Relaxed structures from a DFT study of interstitial H near the interface of Si3N4 on the polar faces of GaN

They can include metastable forms and reference structures, such as a clean host or a free molecule. Learned potentials proposed many of the starting structures, and made any amorphous part.

A periodic cell (Ga150H43N292Si100, charge +1), relaxed in HSE06:
585
Lattice="11.0371 11.4701 0 -11.9201 11.4701 0 -0.2932 -0.2245 23.9293" pbc="T T T"
H -4.249 10.28 0.016
H 7.239 10.305 0.02
N -1.769 12.688 0.427
N 9.719 12.703 0.443
N 0.032 6.628 0.54
N -0.414 18.099 0.537
N -2.295 4.408 0.682
N -2.738 15.87 0.682
N 0.76 3.566 0.833
N 2.168 8.855 0.834
N -0.939 9.631 0.788
N -7.18 11.086 0.774
N 4.305 11.089 0.773
N 1.247 11.896 0.85
N -4.942 13.436 0.81
N 6.552 13.436 0.814
N -8.087 14.183 0.837
N 3.397 14.184 0.834
N 0.317 15.032 0.828
N -5.788 16.45 0.756
N 5.689 16.452 0.761
N 1.719 20.327 0.833
N -1.385 21.107 0.787
N 3.057 5.774 0.878
N -3.172 7.356 0.928
N -6.216 8.078 0.897
N 5.266 8.082 0.896
N -10.238 11.902 0.852
N 2.611 17.246 0.881
N -3.616 18.828 0.923
N -4.066 10.401 1
N 7.416 10.403 1.007
Ga -2.243 10.955 1.322
Ga 9.228 10.974 1.318
Ga -3.099 13.983 1.26
Ga 8.296 13.971 1.252
Ga 0.397 1.681 1.36
Ga -0.531 4.875 1.415
Ga 4.746 6.277 1.418
Ga 1.78 7.03 1.366
Ga -1.341 7.834 1.353
Ga 0.844 10.178 1.393
Ga 6.088 11.743 1.45
Ga 2.937 12.371 1.449
Ga -0.026 13.145 1.352
Ga 5.25 14.643 1.408
Ga -6.297 14.703 1.441
Ga -0.957 16.354 1.411
Ga 4.31 17.726 1.417
Ga 1.337 18.498 1.367
Ga -1.787 19.313 1.351
Ga 0.392 21.652 1.393
Ga 2.564 4.09 1.468
Ga -3.634 5.558 1.459
Ga -7.573 9.323 1.495
Ga 3.916 9.343 1.494
Ga -5.425 11.665 1.479
Ga -8.559 12.368 1.461
Ga 2.143 15.551 1.464
Ga -4.072 17.04 1.457
Ga -4.481 8.601 1.562
Ga 7 8.619 1.561
N -3.142 13.966 3.238
N 0.354 1.742 3.336
N -0.512 4.832 3.336
N -1.375 7.845 3.313
N -2.264 10.935 3.294
N 9.218 10.938 3.297
N -0.095 13.211 3.328
N 8.355 13.976 3.269
N -0.958 16.299 3.33
N -1.816 19.315 3.311
N 2.57 3.999 3.407
N -3.605 5.55 3.378
N 4.815 6.314 3.384
N 1.69 7.088 3.351
N -7.57 9.365 3.411
N 3.908 9.363 3.411
N 0.812 10.122 3.363
N -5.389 11.677 3.393
N 6.089 11.665 3.401
N -8.446 12.417 3.405
N 3.03 12.417 3.4
N -6.26 14.722 3.362
N 5.21 14.731 3.368
N 2.125 15.469 3.405
N -4.047 17.017 3.374
N 4.372 17.786 3.385
N 1.246 18.559 3.351
N 0.371 21.593 3.364
N -4.479 8.615 3.463
N 7.002 8.611 3.463
Ga 0.798 3.509 4.001
Ga -2.269 4.267 3.983
Ga 3.021 5.807 3.985
Ga -0.053 6.599 4.019
Ga -3.128 7.331 4.02
Ga 2.121 8.86 4.024
Ga -0.947 9.641 3.98
Ga -4.02 10.42 4.014
Ga 7.454 10.428 4.009
Ga -10.245 11.92 3.99
Ga 1.24 11.92 3.984
Ga -1.829 12.7 3.989
Ga 9.647 12.707 3.993
Ga -4.91 13.465 3.988
Ga 6.569 13.466 3.957
Ga -8.03 14.201 4.037
Ga 3.459 14.202 4.028
Ga 0.36 14.978 3.996
Ga -2.711 15.74 3.976
Ga -5.816 16.508 4.026
Ga 5.659 16.498 4.022
Ga 2.58 17.274 3.981
Ga -0.496 18.071 4.018
Ga -3.569 18.808 4.019
Ga 1.675 20.33 4.025
Ga -1.394 21.117 3.978
Ga -6.253 8.079 4.061
Ga 5.228 8.086 4.06
Ga -7.146 11.153 4.065
Ga 4.342 11.158 4.057
N -2.264 4.274 5.933
N 3.021 5.803 5.946
N -0.954 9.646 5.935
N -1.833 12.693 5.946
N -4.914 13.455 5.934
N 6.565 13.456 5.928
N 0.364 14.978 5.949
N -2.708 15.738 5.922
N 2.578 17.273 5.944
N -1.394 21.115 5.936
N -1.387 1.222 5.955
N 0.808 3.509 5.953
N -0.067 6.581 5.963
N -3.137 7.343 5.958
N -6.253 8.094 5.992
N 5.226 8.092 5.991
N -9.35 8.873 5.97
N 2.129 8.873 5.969
N -4.029 10.414 5.957
N 7.453 10.411 5.959
N -7.135 11.158 5.999
N 4.341 11.157 5.998
N -10.233 11.926 5.96
N 1.243 11.926 5.956
N -8.017 14.211 5.978
N 3.459 14.211 5.976
N -5.806 16.498 5.959
N 5.672 16.501 5.962
N -0.51 18.049 5.96
N -3.579 18.81 5.957
Ga 0.377 1.73 6.625
Ga -2.718 2.491 6.586
Ga 2.574 4.024 6.603
Ga -0.501 4.787 6.593
Ga -3.596 5.55 6.566
Ga 4.781 6.299 6.603
Ga 1.71 7.084 6.596
Ga -1.377 7.875 6.604
Ga -4.477 8.621 6.581
Ga 7.003 8.623 6.579
Ga -7.586 9.367 6.616
Ga 3.893 9.37 6.614
Ga -10.673 10.149 6.622
Ga 0.808 10.149 6.62
Ga -2.264 10.909 6.612
Ga 9.214 10.91 6.612
Ga -5.363 11.673 6.61
Ga 6.117 11.678 6.599
Ga -8.477 12.433 6.627
Ga 3.003 12.434 6.621
Ga -0.063 13.2 6.621
Ga -3.155 13.962 6.592
Ga -6.25 14.714 6.602
Ga 5.231 14.711 6.592
Ga 2.134 15.491 6.598
Ga -0.942 16.256 6.589
Ga -4.036 17.02 6.565
Ga 4.34 17.766 6.601
Ga 1.269 18.552 6.594
Ga -1.819 19.346 6.603
N -2.721 2.496 8.537
N -0.488 4.789 8.543
N -3.6 5.564 8.502
N -6.692 6.287 8.546
N 4.788 6.285 8.546
N 1.716 7.085 8.536
N -4.483 8.627 8.522
N 6.996 8.625 8.521
N -3.163 13.965 8.538
N -6.254 14.705 8.546
N 5.224 14.705 8.542
N -0.931 16.258 8.539
N -4.041 17.032 8.499
N 1.274 18.556 8.534
N 0.388 1.727 8.595
N 2.577 4.017 8.558
N -1.371 7.902 8.551
N -7.587 9.355 8.552
N 3.891 9.354 8.551
N -10.664 10.146 8.59
N 0.814 10.146 8.589
N -2.266 10.908 8.569
N 9.213 10.907 8.571
N -5.373 11.663 8.563
N 6.105 11.663 8.56
N -8.474 12.434 8.577
N 3.003 12.434 8.575
N -0.055 13.196 8.591
N 2.134 15.487 8.555
N -1.813 19.372 8.55
Ga -2.275 4.299 9.13
Ga -0.055 6.599 9.141
Ga -3.145 7.352 9.124
Ga -6.246 8.079 9.144
Ga 5.233 8.08 9.143
Ga -2.715 15.77 9.131
Ga -0.497 18.069 9.139
Ga -3.587 18.822 9.123
Ga -1.394 1.227 9.195
Ga 0.832 3.513 9.242
Ga -5.352 5.015 9.158
Ga 3.012 5.798 9.202
Ga -9.347 8.856 9.222
Ga 2.133 8.857 9.222
Ga -4.036 10.395 9.194
Ga 7.442 10.396 9.19
Ga -7.161 11.138 9.182
Ga 4.319 11.139 9.177
Ga -1.834 12.696 9.196
Ga -4.928 13.448 9.194
Ga 6.55 13.448 9.188
Ga -8.025 14.219 9.22
Ga 3.455 14.218 9.215
Ga 0.391 14.983 9.239
Ga -5.792 16.486 9.161
Ga 2.571 17.268 9.2
Ga -0.933 9.677 9.285
Ga -10.216 11.91 9.282
Ga 1.264 11.91 9.28
Ga -1.376 21.147 9.285
N -3.135 7.374 11.038
N -3.576 18.843 11.036
N -1.415 1.241 11.134
N -2.279 4.337 11.054
N -5.337 4.98 11.109
N 3.006 5.8 11.147
N -0.06 6.632 11.06
N -6.232 8.043 11.079
N 5.247 8.041 11.078
N -7.198 11.088 11.116
N 4.28 11.087 11.113
N -1.857 12.711 11.134
N -2.721 15.807 11.053
N -5.778 16.45 11.11
N 2.564 17.271 11.145
N -0.501 18.101 11.058
N 0.83 3.527 11.236
N -9.334 8.83 11.179
N 2.146 8.829 11.178
N -4.049 10.392 11.162
N 7.429 10.391 11.159
N -4.927 13.429 11.158
N 6.552 13.429 11.155
N -8.024 14.224 11.173
N 3.455 14.224 11.169
N 0.388 14.997 11.233
N -0.926 9.739 11.317
N -10.203 11.894 11.26
N 1.275 11.894 11.257
N -1.367 21.209 11.317
Ga -2.705 2.562 11.699
Ga -0.518 4.864 11.654
Ga -3.607 5.619 11.717
Ga -6.68 6.246 11.707
Ga 4.798 6.247 11.709
Ga -1.388 7.893 11.735
Ga -4.48 8.582 11.708
Ga 6.998 8.582 11.706
Ga -7.548 9.275 11.749
Ga 3.931 9.276 11.748
Ga -5.444 11.625 11.721
Ga 6.035 11.625 11.717
Ga -3.145 14.031 11.7
Ga -0.958 16.334 11.653
Ga -4.048 17.089 11.718
Ga -1.83 19.363 11.733
Ga 0.353 1.71 11.846
Ga 1.674 7.049 11.818
Ga -0.087 13.18 11.844
Ga -6.254 14.684 11.777
Ga 5.225 14.683 11.774
Ga 1.233 18.519 11.817
Ga 2.605 4.05 11.924
Ga -2.35 10.998 11.865
Ga 9.127 10.999 11.863
Ga -8.432 12.429 11.863
Ga 3.048 12.429 11.859
Ga 2.165 15.52 11.922
Ga -10.551 10.102 12.006
Ga 0.93 10.102 12.005
H 0.215 1.518 13.39
H -8.181 12.579 13.446
H 3.297 12.579 13.443
H -0.229 12.99 13.388
N -2.53 2.947 13.55
N -0.681 5.193 13.588
N -3.393 5.768 13.632
N -6.461 6.089 13.603
N 5.017 6.088 13.604
N -1.485 7.81 13.632
N -4.496 8.271 13.597
N 6.982 8.268 13.595
N -5.809 11.482 13.555
N 5.668 11.479 13.552
N -2.971 14.417 13.551
N -1.121 16.663 13.587
N -3.834 17.237 13.632
N -1.926 19.279 13.63
N 1.397 7.126 13.742
N -7.422 8.67 13.743
N 4.058 8.668 13.742
N 0.956 18.598 13.74
N 2.95 4.271 13.803
N 2.51 15.743 13.8
N -2.891 11.467 13.94
N 8.586 11.467 13.938
N -6.342 14.594 13.875
N 5.137 14.594 13.872
H -0.014 4.531 14.01
N -9.913 9.811 13.96
N 1.569 9.809 13.957
H -0.454 16.001 14.008
Si -2.322 4.567 14.079
H -7.214 9.603 14.126
H 4.265 9.601 14.125
H 6.106 14.848 14.089
H -5.373 14.85 14.092
Si -2.762 16.037 14.078
Si -3.079 7.407 14.152
Si -5.984 7.598 14.194
Si 5.495 7.597 14.194
Si -3.52 18.877 14.15
Si -0.221 6.83 14.266
Si -0.662 18.301 14.264
Si -7.368 16.108 14.361
Si 4.113 16.108 14.359
H 0.454 2.655 14.466
Si 2.383 8.332 14.481
H -2.152 10.973 14.487
H 9.325 10.972 14.486
H 0.018 14.125 14.463
Si 1.94 19.804 14.481
Si -4.514 11.179 14.624
Si 6.963 11.178 14.623
Si -6.305 12.806 14.589
Si 5.171 12.804 14.586
Si -3.075 13.184 14.715
Si 8.402 13.184 14.714
N 0.557 3.395 15.162
N 0.12 14.866 15.159
Si 2.178 3.907 15.274
Si -10.579 10.595 15.255
Si 0.905 10.595 15.251
N -4.653 12.843 15.292
N 6.823 12.841 15.289
Si 1.741 15.378 15.272
N -10.392 12.271 15.514
N 1.091 12.271 15.506
N -2.27 4.321 15.746
N -0.797 10.646 15.673
N -2.709 15.79 15.745
N -1.243 22.117 15.679
N 2.932 14.211 15.849
N -1.372 1.835 15.91
N -5.785 7.644 15.906
N 5.695 7.641 15.905
N -3.011 7.849 15.859
N -4.887 10.171 15.928
N 6.592 10.17 15.927
N -7.255 11.939 15.908
N 4.223 11.935 15.904
N -1.811 13.305 15.91
N -8.55 14.21 15.853
N -3.452 19.32 15.857
N -0.391 6.779 16.016
N -0.832 18.25 16.014
N -7.217 16.298 16.093
N 4.264 16.3 16.09
Si -0.862 3.458 16.174
N -8.673 8.039 16.171
N 2.808 8.035 16.172
Si -1.299 14.928 16.17
Si -0.094 0.803 16.282
Si -0.528 12.274 16.276
Si -8.893 12.647 16.283
Si 2.589 12.648 16.278
H -2.435 5.107 16.358
N 1.949 5.249 16.408
Si -4.441 8.583 16.437
Si 7.038 8.583 16.436
H -2.869 16.578 16.356
N 1.51 16.721 16.406
Si -1.672 7.577 16.898
Si -7.101 7.926 16.9
Si 4.38 7.925 16.9
N -10.189 10.024 16.896
N 1.295 10.025 16.891
Si -6.205 10.861 16.913
Si 5.276 10.863 16.916
Si -2.114 19.047 16.896
Si -7.386 14.81 16.986
Si 4.098 14.809 16.983
H -5.504 13.524 17.073
H 5.975 13.515 17.064
Si 3.444 5.392 17.205
Si 0.492 5.747 17.157
Si 3.006 16.862 17.204
Si 0.053 17.218 17.153
Si -0.357 10.195 17.291
Si -0.804 21.665 17.297
N -7.232 9.576 17.523
N 4.25 9.574 17.522
N -0.411 4.212 17.617
Si -8.966 9.161 17.595
Si 2.516 9.161 17.595
N -0.85 15.681 17.614
N -6.229 13.829 17.728
N 5.251 13.821 17.718
H -5.11 17.513 17.846
H -4.67 6.061 17.862
N -1.168 8.91 17.933
N -9.324 12.822 17.93
N 2.155 12.826 17.924
N -1.616 20.38 17.935
N -0.14 0.312 18.005
N -0.574 11.783 17.997
N -2.076 6.434 18.098
N 4.068 6.694 18.102
N -2.518 17.898 18.091
N 3.623 18.169 18.102
N 3.504 4.003 18.21
N -4.394 8.767 18.152
N 7.086 8.762 18.152
N -5.077 11.587 18.172
N 6.406 11.586 18.173
N 3.066 15.474 18.206
H -9.887 12.088 18.331
H 1.608 12.085 18.334
N 0.607 6.743 18.591
H -3.136 13.603 18.597
N 0.163 18.214 18.588
H 8.304 13.614 18.669
Si -3.545 5.999 18.81
Si -3.988 17.459 18.797
Si -4.105 10.36 18.869
Si 7.369 10.357 18.875
Si -9.239 14.197 18.94
Si 2.242 14.198 18.936
Si -1.852 15.358 19.049
N -1.827 2.209 19.122
Si -1.416 3.892 19.052
Si -6.023 12.74 19.143
Si 5.466 12.745 19.15
N -2.268 13.674 19.12
N -3.119 4.432 19.347
N -9.366 8.846 19.333
N 2.115 8.844 19.331
N -3.561 15.892 19.341
Si -1.113 0.684 19.417
Si -0.907 6.515 19.381
Si -1.542 12.153 19.409
Si -1.351 17.981 19.374
N -2.494 10.674 19.48
N 8.978 10.671 19.496
Si -1.364 9.299 19.629
Si -1.813 20.765 19.633
Si -4.971 8.13 19.717
Si 6.505 8.119 19.715
Si 4.278 6.273 19.819
Si 3.838 17.746 19.82
Si 1.609 7.265 19.935
Si 1.164 18.735 19.933
N 1.315 3.03 19.974
N -6.938 11.395 19.957
N 4.545 11.399 19.954
N 0.872 14.504 19.964
N -0.544 4.977 20.08
N -8.086 13.752 20.116
N 3.383 13.759 20.119
N -0.987 16.446 20.078
N -6.483 16.355 20.186
N 4.99 16.376 20.181
N -4.421 18.322 20.25
N 2.57 5.859 20.273
N -3.976 6.872 20.261
N -1.577 7.781 20.321
N -6.579 7.929 20.267
N 4.9 7.916 20.271
N 6.643 9.747 20.315
N -4.834 9.763 20.315
N 2.126 17.333 20.271
N -2.023 19.242 20.317
Si -4.364 4.044 20.439
N -5.501 13.922 20.387
N 5.961 13.95 20.363
Si -4.805 15.51 20.433
N -9.775 11.788 20.514
N 1.707 11.789 20.501
Si 1.13 4.659 20.612
N -0.02 9.893 20.58
Si -9.764 10.061 20.57
Si 1.725 10.063 20.569
Si 0.692 16.129 20.607
N -0.468 21.36 20.582
Si -6.696 9.731 20.793
Si 4.788 9.738 20.798
Si -8.142 12.194 20.801
Si 3.34 12.199 20.798
Si -7.013 14.819 20.765
Si 4.459 14.834 20.755
Si 0.703 13.075 21.044
N -0.486 0.936 21.137
Si 1.132 1.6 21.051
H -0.377 10.703 21.099
N -0.918 12.418 21.128
H -0.826 22.171 21.1
Si -2.781 7.39 21.475
N 0.7 7.361 21.548
H 0.156 8.221 21.496
Si -3.228 18.842 21.465
N 0.254 18.832 21.548
H -0.293 19.69 21.497
N -8.341 9.883 21.667
N 3.146 9.885 21.664
H -4.27 12.403 21.673
Si -4.221 10.102 21.915
Si 7.265 10.088 21.913
N -3.562 11.79 22.093
N -4.113 4.303 22.176
N 7.932 11.745 22.151
N -4.558 15.75 22.183
N 0.777 4.828 22.322
N 8.2 8.736 22.324
N -3.269 8.768 22.332
N 0.334 16.298 22.318
N -1.933 6.035 22.365
N -5.951 10.143 22.399
N 5.535 10.143 22.399
N -7.388 15.084 22.425
N 4.079 15.101 22.413
N -2.377 17.492 22.36
Si -1.671 1.256 22.503
N 1.677 2.3 22.54
N -1.356 3.033 22.524
H 7.127 12.288 22.481
N -7.828 12.407 22.481
N 3.638 12.406 22.474
Si -2.111 12.737 22.48
N 1.239 13.771 22.534
N -1.802 14.503 22.522
H -5.988 6.117 22.566
H 5.491 6.126 22.56
Si -0.165 6.235 22.641
Si -0.608 17.702 22.637
Si -2.509 4.4 22.837
Si -2.945 15.868 22.831
Si -7.436 10.81 22.946
Si -6.136 16.199 22.93
Si 5.346 16.189 22.938
Si 0.375 3.353 23.04
Si 4.057 10.825 22.952
Si -8.506 13.869 23.042
Si 2.992 13.873 23.042
Si -0.054 14.821 23.035
H 1.931 8.633 23.744
H -1.302 9.389 23.698
H -5.31 13.164 23.723
H 1.479 20.1 23.742
H -1.749 20.866 23.698
H -3.515 7.282 23.848
H -6.47 7.901 23.808
H 5.011 7.917 23.808
H -3.958 18.77 23.844
